Relaxed structures: P63/mmc SrAgP(0001) on R3m InGaZnO4(11-20)

6 cells of SrAgP(0001) on 2 of InGaZnO4(11-20), with [11-20] along [1-10-1]; the film is strained by +0.6% and −2.6% in the plane and +0.9% along its normal. The learned potential PET-MAD placed the film on the substrate, for up to three pairs of terminations. DFT then relaxed up to 6 Å on each side of the interface, with the rest of the substrate held and the rest of the film rigid, and the same atoms of each slab alone.

The interface (36 Ag, 22 Ga, 22 In, 88 O, 36 P, 36 Sr and 22 Zn atoms), relaxed in r2SCAN+rVV10:
262
Lattice="1.911 8.5737 0 -11.4659 0 0 0 0 56" pbc="T T F"
O -7.577 4.18 6.527
O -1.844 4.18 6.527
O -5.42 2.14 6.637
O 0.313 2.14 6.637
O -7.63 7.833 6.557
O -1.897 7.833 6.557
O -9.683 5.733 6.67
O -3.95 5.733 6.67
In -9.531 3.436 6.785
In -3.798 3.436 6.785
Ga -7.837 6.018 6.798
Ga -2.104 6.018 6.798
Zn -11.1 0.28 6.896
Zn -5.367 0.28 6.896
O -8.553 2 8.197
O -2.82 2 8.197
In -6.665 3.05 8.198
In -0.932 3.05 8.198
O -4.706 8.067 8.165
O 1.027 8.067 8.165
Zn -6.638 8.566 8.179
Zn -0.905 8.566 8.179
O -6.696 6.097 8.342
Ga -4.809 6.088 8.279
O -0.963 6.097 8.342
Ga 0.924 6.088 8.279
O -4.853 4.138 8.511
O 0.88 4.138 8.511
O -5.755 1.94 9.928
O -0.022 1.94 9.928
O -7.678 4.095 9.921
O -1.945 4.095 9.921
O -9.55 6.177 9.936
O -3.817 6.177 9.936
O -7.597 8.072 9.891
O -1.864 8.072 9.891
Zn -9.534 8.552 9.948
Zn -3.801 8.552 9.948
In -9.554 2.963 9.954
In -3.821 2.963 9.954
Ga -7.65 6.053 9.959
Ga -1.917 6.053 9.959
Zn -8.599 0.006 11.584
Zn -2.867 0.006 11.584
O -8.599 1.974 11.584
O -2.867 1.974 11.584
In -6.688 3.033 11.584
In -0.956 3.033 11.584
O -10.51 4.107 11.584
O -4.777 4.107 11.584
O -6.688 6.074 11.584
Ga -4.777 6.055 11.584
O -0.956 6.074 11.584
Ga 0.956 6.055 11.584
O -4.777 8.024 11.584
O 0.956 8.024 11.584
Zn -5.733 0.006 13.239
Zn 0 0.006 13.239
O -5.733 1.974 13.239
O 0 1.974 13.239
In -9.555 3.033 13.239
In -3.822 3.033 13.239
O -7.644 4.107 13.239
O -1.911 4.107 13.239
O -9.555 6.074 13.239
Ga -7.644 6.055 13.239
O -3.822 6.074 13.239
Ga -1.911 6.055 13.239
O -7.644 8.024 13.239
O -1.911 8.024 13.239
Zn -8.599 0.006 14.894
Zn -2.867 0.006 14.894
O -8.599 1.974 14.894
O -2.867 1.974 14.894
In -6.688 3.033 14.894
In -0.956 3.033 14.894
O -10.51 4.107 14.894
O -4.777 4.107 14.894
O -6.688 6.074 14.894
Ga -4.777 6.055 14.894
O -0.956 6.074 14.894
Ga 0.956 6.055 14.894
O -4.777 8.024 14.894
O 0.956 8.024 14.894
Zn -5.733 0.006 16.549
Zn 0 0.006 16.549
O -5.733 1.974 16.549
O 0 1.974 16.549
In -9.555 3.033 16.549
In -3.822 3.033 16.549
O -7.644 4.107 16.549
O -1.911 4.107 16.549
O -9.555 6.074 16.549
Ga -7.644 6.055 16.549
O -3.822 6.074 16.549
Ga -1.911 6.055 16.549
O -7.644 8.024 16.549
O -1.911 8.024 16.549
Zn -8.599 0.006 18.204
Zn -2.867 0.006 18.204
O -8.599 1.974 18.204
O -2.867 1.974 18.204
In -6.688 3.033 18.204
In -0.956 3.033 18.204
O -10.51 4.107 18.204
O -4.777 4.107 18.204
O -6.688 6.074 18.204
Ga -4.777 6.055 18.204
O -0.956 6.074 18.204
Ga 0.956 6.055 18.204
O -4.777 8.024 18.204
O 0.956 8.024 18.204
Zn -5.679 0.091 19.755
Zn 0.015 0.105 19.766
O -9.54 6.008 19.82
Ga -7.655 6.033 19.806
O -3.785 6.012 19.804
Ga -1.913 6.053 19.801
O -7.689 8.025 19.832
O -5.702 2.036 19.924
O 0.035 2.042 19.878
In -3.784 3.041 19.933
In -9.54 3.083 19.905
O -7.631 4.061 19.875
O -1.887 4.082 19.906
O -1.905 8.083 19.904
O -4.991 8.001 21.136
O -0.895 6.169 21.336
O -6.679 5.969 21.39
Ga -4.793 6.043 21.407
O 1.04 8.078 21.408
Zn -8.692 0.109 21.453
Ga 0.984 6.106 21.453
Zn -2.743 0.045 21.562
In -6.633 3.045 21.621
In -0.923 3.039 21.631
O -4.712 4.13 21.65
O -10.485 4.155 21.614
O -2.836 2.006 21.672
O -8.588 2.057 21.674
Zn -4.232 8.449 22.805
Zn -11.12 0.018 22.872
Ga -1.923 6.129 22.924
O -3.722 6.573 22.906
Ga -7.689 6.08 22.966
O 0.122 1.869 23.079
O -9.534 6.267 23.061
O -7.597 4.24 23.242
O -7.399 7.898 23.197
O -5.901 1.603 23.286
In -9.656 3.102 23.314
O -1.664 4.366 23.268
In -3.598 3.323 23.471
O -1.064 7.615 23.577
Sr 0.561 6.214 24.947
Sr -4.102 0.467 25.055
Sr -6.75 3.001 25.058
P -9.76 3.46 26.047
Ag -9.139 1.004 26.566
Ag -0.827 3.86 26.655
Ag -8.159 5.398 26.739
Ag -4.044 6.779 26.824
P -6.601 0.656 27.136
P -8.888 7.744 27.141
Ag 0.143 8.299 27.138
P -1.541 6.359 27.164
Ag -4.816 2.598 27.286
P -5.717 4.94 27.299
P -2.428 2.064 27.362
Sr 0.019 1.582 29.01
Sr -6.429 7.339 28.988
Sr -4.225 0.107 29.135
Sr -7.374 3.009 29.064
Sr -3.152 4.527 29.063
Sr 0.904 5.881 29.052
Ag -6.629 0.632 31.201
P -9.086 1.093 31.199
Ag -2.488 2.061 31.201
P -4.946 2.522 31.199
Ag -9.814 3.49 31.201
P -0.805 3.951 31.199
Ag -5.673 4.919 31.201
P -8.131 5.38 31.199
Ag -1.533 6.348 31.201
P -3.99 6.809 31.199
Ag -8.858 7.777 31.201
P 0.15 8.238 31.199
Sr -4.186 0.155 33.283
Sr -0.045 1.584 33.283
Sr -7.371 3.013 33.283
Sr -3.23 4.442 33.283
Sr 0.91 5.871 33.283
Sr -6.415 7.3 33.283
P -6.609 0.65 35.363
Ag -9.069 1.11 35.362
P -2.469 2.079 35.363
Ag -4.928 2.539 35.362
P -9.794 3.508 35.363
Ag -0.788 3.968 35.362
P -5.654 4.937 35.363
Ag -8.113 5.397 35.362
P -1.513 6.366 35.363
Ag -3.973 6.826 35.362
P -8.839 7.795 35.363
Ag 0.168 8.255 35.362
Sr -4.185 0.158 37.444
Sr -0.045 1.587 37.444
Sr -7.37 3.016 37.444
Sr -3.23 4.445 37.444
Sr 0.91 5.873 37.444
Sr -6.415 7.303 37.444
Ag -6.629 0.632 39.529
P -9.086 1.093 39.526
Ag -2.488 2.061 39.529
P -4.946 2.522 39.526
Ag -9.814 3.49 39.529
P -0.805 3.951 39.526
Ag -5.673 4.919 39.529
P -8.131 5.38 39.526
Ag -1.533 6.348 39.529
P -3.99 6.809 39.526
Ag -8.858 7.777 39.529
P 0.15 8.238 39.526
Sr -4.186 0.155 41.611
Sr -0.045 1.584 41.611
Sr -7.371 3.013 41.611
Sr -3.23 4.442 41.611
Sr 0.91 5.871 41.611
Sr -6.415 7.3 41.611
P -6.609 0.65 43.691
Ag -9.069 1.11 43.69
P -2.469 2.079 43.691
Ag -4.928 2.539 43.69
P -9.794 3.508 43.691
Ag -0.788 3.968 43.69
P -5.654 4.937 43.691
Ag -8.113 5.397 43.69
P -1.513 6.366 43.691
Ag -3.973 6.826 43.69
P -8.839 7.795 43.691
Ag 0.168 8.255 43.69
Sr -0.024 1.61 45.742
Sr -3.209 4.468 45.742
Sr -6.394 7.326 45.742
Sr -4.225 0.116 45.795
Sr -7.41 2.974 45.795
Sr 0.871 5.832 45.795
P -4.921 2.553 47.62
P -8.106 5.411 47.62
P 0.175 8.269 47.62
Ag -2.553 1.99 47.762
Ag -5.738 4.848 47.762
Ag -8.923 7.706 47.762
P -9.084 1.093 47.963
P -0.803 3.951 47.963
P -3.987 6.809 47.963
Ag -6.533 0.736 48.066
Ag -9.718 3.594 48.066
Ag -1.437 6.452 48.066
Sr -0.122 1.506 49.53
Sr -3.307 4.364 49.53
Sr -6.492 7.222 49.53

The strained slab of P63/mmc SrAgP(0001) alone (36 Ag, 36 P and 36 Sr atoms), relaxed in r2SCAN+rVV10:
108
Lattice="1.911 8.5737 0 -11.4659 0 0 0 0 38.4" pbc="T T F"
Sr -4.087 0.272 7.086
Sr -7.271 3.13 7.086
Sr 1.01 5.987 7.086
P -6.58 0.688 8.647
Ag -9.133 1.045 8.588
P -9.765 3.546 8.647
Ag -0.853 3.902 8.588
P -1.484 6.404 8.647
Ag -4.037 6.76 8.588
Ag -4.85 2.631 8.885
Ag -8.035 5.489 8.885
Ag 0.246 8.347 8.884
P -2.471 2.079 8.983
P -5.656 4.937 8.983
P -8.841 7.795 8.983
Sr 0.012 1.653 10.826
Sr -3.173 4.511 10.826
Sr -6.358 7.369 10.826
Sr -4.184 0.165 10.895
Sr -7.369 3.023 10.895
Sr 0.912 5.881 10.895
Ag -6.606 0.663 12.956
P -9.064 1.124 12.953
Ag -2.466 2.092 12.956
P -4.923 2.553 12.953
Ag -9.791 3.521 12.956
P -0.783 3.982 12.953
Ag -5.651 4.95 12.956
P -8.108 5.411 12.953
Ag -1.511 6.379 12.956
P -3.968 6.84 12.953
Ag -8.836 7.808 12.956
P 0.173 8.269 12.953
Sr -4.164 0.186 15.037
Sr -0.023 1.615 15.037
Sr -7.349 3.044 15.037
Sr -3.208 4.473 15.037
Sr 0.932 5.902 15.037
Sr -6.393 7.33 15.037
P -6.587 0.681 17.118
Ag -9.046 1.141 17.116
P -2.446 2.11 17.118
Ag -4.906 2.57 17.116
P -9.772 3.539 17.118
Ag -0.765 3.999 17.116
P -5.631 4.968 17.118
Ag -8.091 5.428 17.116
P -1.491 6.397 17.118
Ag -3.95 6.857 17.116
P -8.816 7.826 17.118
Ag 0.19 8.286 17.116
Sr -4.163 0.188 19.198
Sr -0.023 1.617 19.198
Sr -7.348 3.046 19.198
Sr -3.208 4.475 19.198
Sr 0.933 5.904 19.198
Sr -6.393 7.333 19.198
Ag -6.606 0.663 21.283
P -9.064 1.124 21.281
Ag -2.466 2.092 21.283
P -4.923 2.553 21.281
Ag -9.791 3.521 21.283
P -0.783 3.982 21.281
Ag -5.651 4.95 21.283
P -8.108 5.411 21.281
Ag -1.511 6.379 21.283
P -3.968 6.84 21.281
Ag -8.836 7.808 21.283
P 0.173 8.269 21.281
Sr -4.164 0.186 23.365
Sr -0.023 1.615 23.365
Sr -7.349 3.044 23.365
Sr -3.208 4.473 23.365
Sr 0.932 5.902 23.365
Sr -6.393 7.33 23.365
P -6.587 0.681 25.445
Ag -9.046 1.141 25.444
P -2.446 2.11 25.445
Ag -4.906 2.57 25.444
P -9.772 3.539 25.445
Ag -0.765 3.999 25.444
P -5.631 4.968 25.445
Ag -8.091 5.428 25.444
P -1.491 6.397 25.445
Ag -3.95 6.857 25.444
P -8.816 7.826 25.445
Ag 0.19 8.286 25.444
Sr -4.203 0.147 27.549
Sr -0.002 1.641 27.496
Sr -7.388 3.005 27.549
Sr -3.187 4.499 27.496
Sr 0.893 5.863 27.549
Sr -6.372 7.357 27.496
P -4.899 2.584 29.374
P -8.084 5.442 29.374
P 0.197 8.3 29.374
Ag -2.53 2.021 29.516
Ag -5.715 4.879 29.516
Ag -8.9 7.736 29.516
P -9.061 1.124 29.717
P -0.78 3.982 29.717
P -3.965 6.84 29.717
Ag -6.511 0.766 29.82
Ag -9.696 3.624 29.82
Ag -1.415 6.482 29.82
Sr -0.1 1.537 31.284
Sr -3.285 4.395 31.284
Sr -6.47 7.253 31.284

The interface (36 Ag, 22 Ga, 22 In, 88 O, 36 P, 36 Sr and 22 Zn atoms), relaxed in r2SCAN+rVV10:
262
Lattice="1.911 8.5737 0 -11.4659 0 0 0 0 57.6" pbc="T T F"
O -7.577 4.18 6.931
O -1.844 4.18 6.931
O -5.42 2.14 7.041
O 0.313 2.14 7.041
O -7.63 7.833 6.961
O -1.897 7.833 6.961
O -9.683 5.733 7.074
O -3.95 5.733 7.074
In -9.531 3.436 7.189
In -3.798 3.436 7.189
Ga -7.837 6.018 7.203
Ga -2.104 6.018 7.203
Zn -11.1 0.28 7.3
Zn -5.367 0.28 7.3
O -8.553 2 8.601
O -2.82 2 8.601
In -6.665 3.05 8.602
In -0.932 3.05 8.602
O -4.706 8.067 8.569
O 1.027 8.067 8.569
Zn -6.638 8.566 8.583
Zn -0.905 8.566 8.583
O -6.696 6.097 8.746
Ga -4.809 6.088 8.683
O -0.963 6.097 8.746
Ga 0.924 6.088 8.683
O -4.853 4.138 8.915
O 0.88 4.138 8.915
O -5.755 1.94 10.332
O -0.022 1.94 10.332
O -7.678 4.095 10.325
O -1.945 4.095 10.325
O -9.55 6.177 10.34
O -3.817 6.177 10.34
O -7.597 8.072 10.295
O -1.864 8.072 10.295
In -9.554 2.963 10.358
In -3.821 2.963 10.358
Ga -7.65 6.053 10.363
Ga -1.917 6.053 10.363
Zn -9.534 8.552 10.352
Zn -3.801 8.552 10.352
Zn -8.599 0.006 11.988
Zn -2.867 0.006 11.988
O -8.599 1.974 11.988
O -2.867 1.974 11.988
In -6.688 3.033 11.988
In -0.956 3.033 11.988
O -10.51 4.107 11.988
O -4.777 4.107 11.988
O -6.688 6.074 11.988
Ga -4.777 6.055 11.988
O -0.956 6.074 11.988
Ga 0.956 6.055 11.988
O -4.777 8.024 11.988
O 0.956 8.024 11.988
Zn -5.733 0.006 13.643
Zn 0 0.006 13.643
O -5.733 1.974 13.643
O 0 1.974 13.643
In -9.555 3.033 13.643
In -3.822 3.033 13.643
O -7.644 4.107 13.643
O -1.911 4.107 13.643
O -9.555 6.074 13.643
Ga -7.644 6.055 13.643
O -3.822 6.074 13.643
Ga -1.911 6.055 13.643
O -7.644 8.024 13.643
O -1.911 8.024 13.643
Zn -8.599 0.006 15.298
Zn -2.867 0.006 15.298
O -8.599 1.974 15.298
O -2.867 1.974 15.298
In -6.688 3.033 15.298
In -0.956 3.033 15.298
O -10.51 4.107 15.298
O -4.777 4.107 15.298
O -6.688 6.074 15.298
Ga -4.777 6.055 15.298
O -0.956 6.074 15.298
Ga 0.956 6.055 15.298
O -4.777 8.024 15.298
O 0.956 8.024 15.298
Zn -5.733 0.006 16.953
Zn 0 0.006 16.953
O -5.733 1.974 16.953
O 0 1.974 16.953
In -9.555 3.033 16.953
In -3.822 3.033 16.953
O -7.644 4.107 16.953
O -1.911 4.107 16.953
O -9.555 6.074 16.953
Ga -7.644 6.055 16.953
O -3.822 6.074 16.953
Ga -1.911 6.055 16.953
O -7.644 8.024 16.953
O -1.911 8.024 16.953
Zn -8.599 0.006 18.608
Zn -2.867 0.006 18.608
O -8.599 1.974 18.608
O -2.867 1.974 18.608
In -6.688 3.033 18.608
In -0.956 3.033 18.608
O -10.51 4.107 18.608
O -4.777 4.107 18.608
O -6.688 6.074 18.608
Ga -4.777 6.055 18.608
O -0.956 6.074 18.608
Ga 0.956 6.055 18.608
O -4.777 8.024 18.608
O 0.956 8.024 18.608
Zn -5.72 0.027 20.208
O -5.685 1.985 20.226
In -9.571 2.978 20.206
Ga -1.921 6.049 20.226
O -9.551 6.152 20.25
O -0.039 1.944 20.275
In -3.795 3.041 20.263
O -7.654 4.082 20.265
O -1.914 4.094 20.288
Ga -7.645 6.036 20.26
O -3.822 6.056 20.257
O -7.631 8.017 20.262
O -1.901 8.052 20.291
Zn -9.541 8.559 20.283
O 0.861 4.153 21.671
O -0.939 6.155 21.836
O -4.867 8.048 21.776
O -8.619 1.977 21.889
In -6.653 2.921 21.921
O -6.705 6.008 21.91
Ga -4.825 6.069 21.907
Ga 0.969 6.1 21.907
Zn -8.679 0.004 21.974
O -2.79 1.95 22
In -0.929 3.051 22.004
O -4.746 4.098 21.95
Zn -0.87 8.536 21.954
O 1.057 8.054 22.077
In -9.517 3.356 23.312
Zn -3.66 8.458 23.255
O -5.587 1.776 23.4
Ga -2.079 6.03 23.352
In -3.795 3.056 23.539
O -9.555 5.645 23.461
O -3.906 6.319 23.519
O -7.55 3.981 23.564
O -1.926 4.228 23.605
Ga -7.645 6.006 23.568
O -7.685 7.91 23.58
Zn -11.311 0.246 23.674
O 0.274 2.213 23.654
O -1.778 7.862 23.7
Ag -3.04 0.698 25.302
Ag -6.221 3.522 25.378
Ag -9.549 6.394 25.59
P -0.797 0.033 25.969
P -7.164 5.751 26.007
P -3.956 2.864 26.074
Sr -1.351 2.542 27.321
Sr -4.662 5.345 27.473
Sr -7.832 8.222 27.466
Sr -5.525 1.137 27.714
Sr -0.42 6.918 27.74
Sr -8.678 4.051 27.77
Ag -0.653 0.218 29.59
Ag -8.01 1.576 29.642
P -10.445 2.076 29.575
Ag -3.803 3.029 29.569
Ag 0.268 4.447 29.639
P -2.167 4.916 29.568
Ag -7.02 5.908 29.633
Ag -2.926 7.279 29.64
P -5.357 7.778 29.585
P -6.305 3.473 29.748
P -3.148 0.61 29.754
P -9.508 6.352 29.797
Sr -5.553 1.119 31.742
Sr -1.412 2.547 31.742
Sr -8.738 3.976 31.742
Sr -4.597 5.405 31.742
Sr -0.457 6.834 31.742
Sr -7.782 8.263 31.742
P -0.652 0.183 33.825
Ag -3.109 0.644 33.827
P -7.978 1.612 33.825
Ag -10.435 2.073 33.827
P -3.837 3.041 33.825
Ag -6.294 3.502 33.827
P 0.303 4.47 33.825
Ag -2.154 4.931 33.827
P -7.022 5.898 33.825
Ag -9.479 6.36 33.827
P -2.881 7.327 33.825
Ag -5.339 7.789 33.827
Sr -5.552 1.121 35.909
Sr -1.412 2.55 35.909
Sr -8.737 3.979 35.909
Sr -4.597 5.408 35.909
Sr -0.456 6.837 35.909
Sr -7.782 8.266 35.909
Ag -0.669 0.166 37.988
P -3.129 0.626 37.989
Ag -7.995 1.595 37.988
P -10.454 2.055 37.989
Ag -3.854 3.024 37.988
P -6.314 3.484 37.989
Ag 0.286 4.453 37.988
P -2.173 4.913 37.989
Ag -7.039 5.882 37.988
P -9.499 6.342 37.989
Ag -2.899 7.311 37.988
P -5.358 7.771 37.989
Sr -5.553 1.119 40.07
Sr -1.412 2.547 40.07
Sr -8.738 3.976 40.07
Sr -4.597 5.405 40.07
Sr -0.457 6.834 40.07
Sr -7.782 8.263 40.07
P -0.652 0.183 42.152
Ag -3.109 0.644 42.155
P -7.978 1.612 42.152
Ag -10.435 2.073 42.155
P -3.837 3.041 42.152
Ag -6.294 3.502 42.155
P 0.303 4.47 42.152
Ag -2.154 4.931 42.155
P -7.022 5.898 42.152
Ag -9.479 6.36 42.155
P -2.881 7.327 42.152
Ag -5.339 7.789 42.155
Sr -5.552 1.121 44.237
Sr -1.412 2.55 44.237
Sr -8.737 3.979 44.237
Sr -4.597 5.408 44.237
Sr -0.456 6.837 44.237
Sr -7.782 8.266 44.237
P -10.463 2.045 46.243
P -2.182 4.903 46.243
P -5.367 7.761 46.243
P -3.12 0.636 46.335
Ag -7.98 1.614 46.287
P -6.305 3.494 46.335
Ag 0.301 4.471 46.287
P -9.49 6.351 46.335
Ag -2.884 7.329 46.287
Ag -0.681 0.154 46.38
Ag -3.866 3.012 46.38
Ag -7.051 5.87 46.38
Sr -1.335 2.636 48.327
Sr -4.52 5.494 48.327
Sr -7.705 8.352 48.327
Sr -5.622 1.037 48.42
Sr -8.807 3.895 48.42
Sr -0.526 6.753 48.42
P -8.035 1.547 50.101
P 0.246 4.405 50.101
P -2.939 7.263 50.101
Ag -10.164 2.38 50.757
Ag -1.883 5.237 50.757
Ag -5.068 8.095 50.757

The strained slab of P63/mmc SrAgP(0001) alone (36 Ag, 36 P and 36 Sr atoms), relaxed in r2SCAN+rVV10:
108
Lattice="1.911 8.5737 0 -11.4659 0 0 0 0 40.32" pbc="T T F"
Ag -2.881 0.896 7.437
Ag -6.056 3.749 7.435
Ag -9.259 6.594 7.441
P -0.766 0.041 8.058
P -3.927 2.926 8.056
P -7.131 5.762 8.052
Sr -1.494 2.424 9.715
Sr -4.686 5.292 9.713
Sr -7.872 8.139 9.709
Sr -5.465 1.196 9.81
Sr -8.659 4.043 9.82
Sr -0.383 6.893 9.82
Ag -0.661 0.152 11.806
Ag -8.013 1.552 11.777
P -10.451 2.038 11.757
Ag -3.843 3.015 11.807
Ag 0.267 4.408 11.783
P -2.17 4.901 11.766
Ag -7.03 5.871 11.809
Ag -2.919 7.271 11.779
P -5.356 7.758 11.755
P -3.149 0.586 11.924
P -6.333 3.443 11.924
P -9.519 6.299 11.926
Sr -5.563 1.087 13.915
Sr -1.422 2.516 13.915
Sr -8.748 3.945 13.915
Sr -4.607 5.373 13.915
Sr -0.467 6.803 13.915
Sr -7.792 8.231 13.915
P -0.662 0.151 15.998
Ag -3.119 0.612 16
P -7.987 1.58 15.998
Ag -10.445 2.041 16
P -3.847 3.009 15.998
Ag -6.304 3.47 16
P 0.293 4.438 15.998
Ag -2.164 4.899 16
P -7.032 5.867 15.998
Ag -9.489 6.328 16
P -2.891 7.296 15.998
Ag -5.349 7.757 16
Sr -5.562 1.089 18.082
Sr -1.422 2.518 18.082
Sr -8.747 3.947 18.082
Sr -4.607 5.376 18.082
Sr -0.466 6.805 18.082
Sr -7.792 8.234 18.082
Ag -0.679 0.134 20.161
P -3.139 0.594 20.162
Ag -8.005 1.563 20.161
P -10.464 2.023 20.162
Ag -3.864 2.992 20.161
P -6.324 3.452 20.162
Ag 0.276 4.421 20.161
P -2.183 4.881 20.162
Ag -7.049 5.85 20.161
P -9.509 6.31 20.162
Ag -2.909 7.279 20.161
P -5.368 7.739 20.162
Sr -5.563 1.087 22.243
Sr -1.422 2.516 22.243
Sr -8.748 3.945 22.243
Sr -4.607 5.373 22.243
Sr -0.467 6.803 22.243
Sr -7.792 8.231 22.243
P -0.662 0.151 24.325
Ag -3.119 0.612 24.328
P -7.987 1.58 24.325
Ag -10.445 2.041 24.328
P -3.847 3.009 24.325
Ag -6.304 3.47 24.328
P 0.293 4.438 24.325
Ag -2.164 4.899 24.328
P -7.032 5.867 24.325
Ag -9.489 6.328 24.328
P -2.891 7.296 24.325
Ag -5.349 7.757 24.328
Sr -5.562 1.089 26.41
Sr -1.422 2.518 26.41
Sr -8.747 3.947 26.41
Sr -4.607 5.376 26.41
Sr -0.466 6.805 26.41
Sr -7.792 8.234 26.41
P -10.473 2.013 28.415
P -2.192 4.871 28.415
P -5.377 7.729 28.415
P -3.129 0.604 28.508
Ag -7.99 1.582 28.459
P -6.314 3.462 28.508
Ag 0.291 4.44 28.459
P -9.499 6.32 28.508
Ag -2.894 7.298 28.459
Ag -0.691 0.122 28.553
Ag -3.876 2.98 28.553
Ag -7.061 5.838 28.553
Sr -1.345 2.604 30.5
Sr -4.53 5.462 30.5
Sr -7.715 8.32 30.5
Sr -5.632 1.006 30.593
Sr -8.817 3.863 30.593
Sr -0.536 6.721 30.593
P -8.045 1.515 32.274
P 0.236 4.373 32.274
P -2.949 7.231 32.274
Ag -10.174 2.348 32.929
Ag -1.893 5.206 32.929
Ag -5.078 8.064 32.929
